Relaxed structures: Fm-3m Mg2Sn(110) on Fd-3m Si(110)

2 cells of Mg2Sn(110) on 3 of Si(110), with [001] along [1-1-2]; the film is strained by −1.3% and −1.3% in the plane and +0.8% along its normal. The learned potential PET-MAD placed the film on the substrate, for up to three pairs of terminations. DFT then relaxed up to 6 Å on each side of the interface, with the rest of the substrate held and the rest of the film rigid, and the same atoms of each slab alone.

The interface (6 H, 40 Mg, 72 Si and 20 Sn atoms), relaxed in r2SCAN+rVV10:
138
Lattice="3.8403 5.431 0 -7.6806 5.431 0 0 0 60.48" pbc="T T F"
H 0.008 2.223 7.118
H -5.749 4.58 7.117
H -1.909 4.58 7.117
H 1.932 4.58 7.117
H -3.832 7.654 7.118
H 0.008 7.654 7.118
Si 0.008 1.355 8.334
Si -5.753 5.451 8.333
Si -1.913 5.451 8.333
Si 1.927 5.451 8.333
Si -3.832 6.786 8.334
Si 0.008 6.786 8.334
Si -3.835 2.723 10.234
Si 0.006 2.723 10.234
Si -5.754 4.077 10.232
Si -1.914 4.077 10.232
Si 1.927 4.077 10.232
Si -3.835 8.154 10.234
Si 0.004 1.359 12.146
Si -5.758 5.435 12.147
Si -1.918 5.435 12.147
Si 1.922 5.435 12.147
Si -3.836 6.79 12.146
Si 0.004 6.79 12.146
Si -3.84 2.716 14.061
Si 0 2.716 14.061
Si -5.76 4.073 14.061
Si -1.92 4.073 14.061
Si 1.92 4.073 14.061
Si -3.84 8.146 14.061
Si 0 1.358 15.981
Si -5.76 5.431 15.981
Si -1.92 5.431 15.981
Si 1.92 5.431 15.981
Si -3.84 6.789 15.981
Si 0 6.789 15.981
Si -3.84 2.716 17.901
Si 0 2.716 17.901
Si -5.76 4.073 17.901
Si -1.92 4.073 17.901
Si 1.92 4.073 17.901
Si -3.84 8.146 17.901
Si 0 1.358 19.821
Si -5.76 5.431 19.821
Si -1.92 5.431 19.821
Si 1.92 5.431 19.821
Si -3.84 6.789 19.821
Si 0 6.789 19.821
Si -3.84 2.716 21.741
Si 0 2.716 21.741
Si -5.76 4.073 21.741
Si -1.92 4.073 21.741
Si 1.92 4.073 21.741
Si -3.84 8.146 21.741
Si 0 1.358 23.661
Si -5.76 5.431 23.661
Si -1.92 5.431 23.661
Si 1.92 5.431 23.661
Si -3.84 6.789 23.661
Si 0 6.789 23.661
Si 0.018 2.717 25.596
Si -1.935 4.05 25.582
Si 1.932 4.074 25.561
Si -3.853 8.131 25.58
Si -0.03 8.143 25.586
Si -1.945 9.499 25.6
Si 1.928 5.489 27.412
Si 0.019 1.365 27.532
Si -1.946 5.422 27.493
Si -3.897 6.732 27.497
Si -0.015 6.764 27.487
Si -5.785 5.358 27.574
Si -3.934 8.353 29.15
Si 0.084 2.857 29.376
Si -2.05 3.993 29.369
Si 1.917 4.371 29.443
Si -1.859 9.31 29.454
Si 0.009 7.841 29.559
Mg 0.264 5.291 31.385
Mg -1.898 2.328 31.64
Sn -2.619 5.207 31.656
Mg -3.76 7.819 31.74
Sn 0.976 2.175 31.77
Mg -5.536 5.06 31.755
Mg -3.664 3.68 34.012
Mg 1.961 3.675 34.018
Mg 0.057 0.891 34.114
Mg -1.724 6.375 34.085
Sn 1.083 6.387 34.061
Sn -2.758 9.069 34.091
Mg -1.802 2.287 36.456
Sn 1.086 2.295 36.456
Mg -5.642 5.003 36.456
Sn -2.755 5.011 36.456
Mg 0.131 5.018 36.457
Mg -3.709 7.734 36.457
Mg 0.132 0.945 38.858
Mg 2.039 3.645 38.857
Mg -3.709 3.66 38.858
Mg -1.802 6.361 38.857
Sn 1.086 6.368 38.857
Sn -2.755 9.084 38.857
Mg -1.802 2.287 41.258
Sn 1.086 2.295 41.258
Mg -5.642 5.003 41.258
Sn -2.755 5.011 41.258
Mg 0.131 5.018 41.26
Mg -3.709 7.734 41.26
Mg 0.132 0.945 43.661
Mg 2.039 3.645 43.659
Mg -3.709 3.66 43.661
Mg -1.802 6.361 43.659
Sn 1.086 6.368 43.66
Sn -2.755 9.084 43.66
Mg -1.802 2.287 46.061
Sn 1.086 2.295 46.061
Mg -5.642 5.003 46.061
Sn -2.755 5.011 46.061
Mg 0.131 5.018 46.062
Mg -3.709 7.734 46.062
Mg 0.132 0.945 48.464
Mg 2.039 3.645 48.462
Mg -3.709 3.66 48.464
Mg -1.802 6.361 48.462
Sn 1.086 6.368 48.462
Sn -2.755 9.084 48.462
Mg -1.828 2.247 50.907
Sn 1.085 2.296 50.866
Mg -5.668 4.963 50.907
Sn -2.756 5.012 50.866
Mg 0.161 5.057 50.905
Mg -3.68 7.773 50.905
Mg 0.063 0.845 53.117
Mg -3.777 3.56 53.117
Mg 2.117 3.748 53.106
Mg -1.723 6.464 53.106
Sn 1.088 6.367 53.393
Sn -2.753 9.083 53.393

The strained slab of Fm-3m Mg2Sn(110) alone (40 Mg and 20 Sn atoms), relaxed in r2SCAN+rVV10:
60
Lattice="3.8403 5.431 0 -7.6806 5.431 0 0 0 35.84" pbc="T T F"
Sn 1.037 2.228 6.966
Sn -2.804 4.943 6.966
Mg -3.84 7.551 7.25
Mg -1.767 2.335 7.251
Mg 0 4.835 7.251
Mg -5.607 5.052 7.253
Mg 0.109 0.917 9.475
Mg 1.963 3.538 9.475
Mg -3.731 3.632 9.475
Mg -1.877 6.254 9.475
Sn 1.036 6.301 9.481
Sn -2.805 9.016 9.481
Mg -1.852 2.22 11.916
Sn 1.035 2.227 11.916
Mg -5.692 4.935 11.916
Sn -2.805 4.943 11.916
Mg 0.081 4.95 11.917
Mg -3.759 7.666 11.917
Mg 0.081 0.877 14.318
Mg -3.759 3.593 14.318
Mg 1.988 3.577 14.317
Mg -1.852 6.293 14.317
Sn 1.035 6.3 14.317
Sn -2.805 9.016 14.317
Mg -1.852 2.22 16.718
Sn 1.035 2.227 16.718
Mg -5.692 4.935 16.718
Sn -2.805 4.943 16.718
Mg 0.081 4.95 16.72
Mg -3.759 7.666 16.72
Mg 0.081 0.877 19.121
Mg -3.759 3.593 19.121
Mg 1.988 3.577 19.119
Mg -1.852 6.293 19.119
Sn 1.035 6.3 19.12
Sn -2.805 9.016 19.12
Mg -1.852 2.22 21.521
Sn 1.035 2.227 21.521
Mg -5.692 4.935 21.521
Sn -2.805 4.943 21.521
Mg 0.081 4.95 21.522
Mg -3.759 7.666 21.522
Mg 0.081 0.877 23.924
Mg -3.759 3.593 23.924
Mg 1.988 3.577 23.922
Mg -1.852 6.293 23.922
Sn 1.035 6.3 23.922
Sn -2.805 9.016 23.922
Sn 1.034 2.229 26.326
Sn -2.806 4.944 26.326
Mg -1.878 2.18 26.367
Mg -5.718 4.895 26.367
Mg 0.11 4.989 26.365
Mg -3.73 7.705 26.365
Mg 0.013 0.777 28.577
Mg -3.827 3.493 28.577
Mg 2.067 3.68 28.566
Mg -1.774 6.396 28.566
Sn 1.037 6.299 28.853
Sn -2.803 9.015 28.853
